Relaxed crystal structures

Cs2NiH4 (I4/mmm), relaxed in r2SCAN:
{"group": "I4/mmm", "cell": {"a": 6.19, "c": 8.426}, "sites": [["Cs", "4d", 0, 0.5, 0.25], ["Ni", "2a", 0, 0, 0], ["H", "8h", 0.1743, 0.1743, 0]]}

LuYH4 (P4/mmm), relaxed in r2SCAN:
{"group": "P4/mmm", "cell": {"a": 3.601, "c": 5.107}, "sites": [["Y", "1a", 0, 0, 0], ["Lu", "1d", 0.5, 0.5, 0.5], ["H", "4i", 0, 0.5, 0.2608]]}

YScH4 (P4/mmm), relaxed in r2SCAN:
{"group": "P4/mmm", "cell": {"a": 3.52, "c": 5.012}, "sites": [["Y", "1a", 0, 0, 0], ["Sc", "1d", 0.5, 0.5, 0.5], ["H", "4i", 0, 0.5, 0.2704]]}

GdY2H5 (I-4m2), relaxed in r2SCAN:
{"group": "I-4m2", "cell": {"a": 3.693, "c": 15.755}, "sites": [["Gd", "2a", 0, 0, 0], ["Y", "4e", 0, 0, 0.3339], ["H", "2c", 0, 0.5, 0.25], ["H", "4f", 0, 0.5, 0.0845], ["H", "4f", 0, 0.5, 0.9145]]}

LuY2H6 (P4/nmm), relaxed in r2SCAN:
{"group": "P4/nmm", "origin": 2, "cell": {"a": 3.621, "c": 15.468}, "sites": [["Lu", "2c", 0.25, 0.25, 0.0797], ["Y", "2c", 0.25, 0.25, 0.7557], ["Y", "2c", 0.25, 0.25, 0.4146], ["H", "2a", 0.75, 0.25, 0], ["H", "2b", 0.75, 0.25, 0.5], ["H", "4f", 0.75, 0.25, 0.1583], ["H", "4f", 0.75, 0.25, 0.3295]]}
